Relaxed structures from a DFT study of AlMe2Cl adsorbed on Si0.5Ge0.5(100), with OH on each dimer's Si and H on its Ge, on alternate sides of the row

They can include metastable forms and reference structures, such as a clean host or a free molecule. Learned potentials proposed many of the starting structures, and made any amorphous part.

A slab (AlC2ClGe28H30O4Si28), relaxed in r2SCAN+rVV10 with the first 32 atoms held:
94
Lattice="11.0667 0 0 0 11.0667 0 0 0 32" pbc="T T F"
H 3.598 0.842 5.015
H 9.121 0.841 5.006
H 4.704 1.916 5.021
H 10.257 1.954 5.036
H 0.807 3.582 5.037
H 6.372 3.599 5.017
H 1.93 4.685 5.029
H 7.483 4.721 5.046
H 9.133 6.326 5.044
H 3.584 6.371 5
H 4.724 7.489 5.036
H 10.237 7.505 5.044
H 0.831 9.102 5.049
H 6.342 9.119 5.042
H 1.928 10.234 5.017
H 7.467 10.225 5.018
Ge 2.767 0 5.959
Ge 8.3 0 5.959
Si 0 2.767 5.959
Ge 5.533 2.767 5.959
Ge 2.767 5.533 5.959
Si 8.3 5.533 5.959
Si 0 8.3 5.959
Si 5.533 8.3 5.959
Si 1.383 1.383 7.343
Ge 6.917 1.383 7.343
Si 4.15 4.15 7.343
Ge 9.683 4.15 7.343
Si 1.383 6.917 7.343
Si 6.917 6.917 7.343
Ge 4.15 9.683 7.343
Ge 9.683 9.683 7.343
Si 2.725 2.809 8.676
Si 0.052 5.516 8.7
Ge 5.537 5.528 8.723
Ge 2.753 8.274 8.74
Si 8.257 8.308 8.688
Si 5.546 11.055 8.716
Ge -0.001 0.041 8.763
Ge 8.331 2.736 8.786
Ge 4.118 1.393 9.995
Ge 9.671 6.91 9.982
Si 1.368 4.132 10.131
Si 6.934 4.155 10.067
Si 1.398 9.693 10.059
Si 9.711 1.394 10.225
Ge 4.162 6.914 10.216
Ge 6.906 9.678 10.165
Si 8.305 5.531 11.343
Ge 5.538 2.776 11.397
Ge 11.051 8.325 11.381
Si 2.774 11.046 11.354
Ge 8.331 0.001 11.644
Si 0.032 2.765 11.559
Ge 2.723 5.501 11.619
Si 5.531 8.314 11.621
Si 1.44 1.28 12.786
Si 7.001 6.851 12.792
Si 4.087 9.767 12.843
Ge 9.658 4.24 12.851
Ge 1.292 6.988 12.949
Si 9.76 9.611 12.924
Ge 6.823 1.428 12.972
Ge 4.189 4.073 12.977
Si 6.097 5.069 14.034
Ge 3.225 2.146 14.135
Ge 8.793 7.765 14.117
Ge 2.261 8.893 14.126
Si 0.485 10.607 14.078
Si 4.981 0.435 14.151
Ge 7.81 3.318 14.162
Si 10.536 6.044 14.171
H 2.686 5.092 15.5
H 8.322 8.113 15.543
H 2.723 2.46 15.551
H 8.212 3.04 15.613
O 5.734 5.714 15.618
H 2.664 8.56 15.572
O 11.065 11.06 15.594
O 10.823 5.656 15.742
O 5.302 10.953 15.673
H 6.313 6.445 15.877
H 0.674 5.506 16.015
H 0.618 0.499 16.127
H 5.452 0.577 16.332
C 2.831 5.266 16.572
H 2.512 6.287 16.804
Cl 5.36 2.945 17.015
H 2.192 4.566 17.121
Al 4.714 5.033 17.094
H 5.296 7.106 18.498
C 5.478 6.029 18.582
H 6.558 5.884 18.676
H 5.041 5.717 19.535

A slab (AlC2ClGe28H30O4Si28), relaxed in r2SCAN+rVV10 with the first 32 atoms held:
94
Lattice="11.0667 0 0 0 11.0667 0 0 0 32" pbc="T T F"
H 3.598 0.842 5.015
H 9.121 0.841 5.006
H 4.704 1.916 5.021
H 10.257 1.954 5.036
H 0.807 3.582 5.037
H 6.372 3.599 5.017
H 1.93 4.685 5.029
H 7.483 4.721 5.046
H 9.133 6.326 5.044
H 3.584 6.371 5
H 4.724 7.489 5.036
H 10.237 7.505 5.044
H 0.831 9.102 5.049
H 6.342 9.119 5.042
H 1.928 10.234 5.017
H 7.467 10.225 5.018
Ge 2.767 0 5.959
Ge 8.3 0 5.959
Si 0 2.767 5.959
Ge 5.533 2.767 5.959
Ge 2.767 5.533 5.959
Si 8.3 5.533 5.959
Si 0 8.3 5.959
Si 5.533 8.3 5.959
Si 1.383 1.383 7.343
Ge 6.917 1.383 7.343
Si 4.15 4.15 7.343
Ge 9.683 4.15 7.343
Si 1.383 6.917 7.343
Si 6.917 6.917 7.343
Ge 4.15 9.683 7.343
Ge 9.683 9.683 7.343
Si 2.725 2.807 8.674
Si 0.046 5.518 8.703
Ge 5.538 5.528 8.721
Ge 2.756 8.276 8.739
Si 8.257 8.306 8.689
Si 5.548 11.049 8.717
Ge -0.001 0.043 8.761
Ge 8.331 2.739 8.785
Ge 4.117 1.389 9.992
Ge 9.66 6.905 9.992
Si 1.366 4.131 10.127
Si 6.937 4.159 10.067
Si 1.395 9.694 10.056
Si 9.711 1.394 10.223
Ge 4.169 6.919 10.213
Ge 6.908 9.671 10.171
Ge 5.543 2.769 11.384
Si 8.277 5.545 11.366
Ge 11.05 8.328 11.376
Si 2.77 11.049 11.357
Si 0.025 2.772 11.559
Ge 2.727 5.5 11.6
Si 5.545 8.299 11.635
Ge 8.341 11.061 11.641
Si 1.415 1.275 12.796
Ge 9.634 4.232 12.847
Si 4.085 9.754 12.833
Ge 4.249 4.133 12.944
Si 6.995 6.85 12.855
Ge 1.292 6.98 12.928
Si 9.769 9.609 12.927
Ge 6.841 1.43 12.961
Ge 3.285 2.163 14.003
Si 5.014 0.405 14.129
Si 10.535 6.027 14.138
Ge 8.807 7.778 14.137
Ge 2.269 8.874 14.122
Si 0.496 10.585 14.098
Ge 7.79 3.324 14.172
Si 6.091 5.102 14.158
H 2.725 2.546 15.457
H 8.229 2.981 15.602
H 8.382 8.144 15.564
H 2.667 8.531 15.569
O 0.029 11.007 15.627
O 10.893 5.463 15.651
O 5.734 5.651 15.67
O 5.291 10.934 15.66
H 0.459 5.957 16.18
H 0.718 0.184 16.255
H 5.551 0.545 16.299
H 5.603 4.962 16.336
H 2.75 5.228 16.674
Cl 5.353 2.744 17.139
Al 3.169 2.767 17.229
H 2.693 0.243 17.27
C 2.484 4.568 17.506
H 1.397 4.553 17.609
C 2.409 1.097 17.895
H 1.317 1.152 17.962
H 2.903 5.012 18.414
H 2.768 0.869 18.903
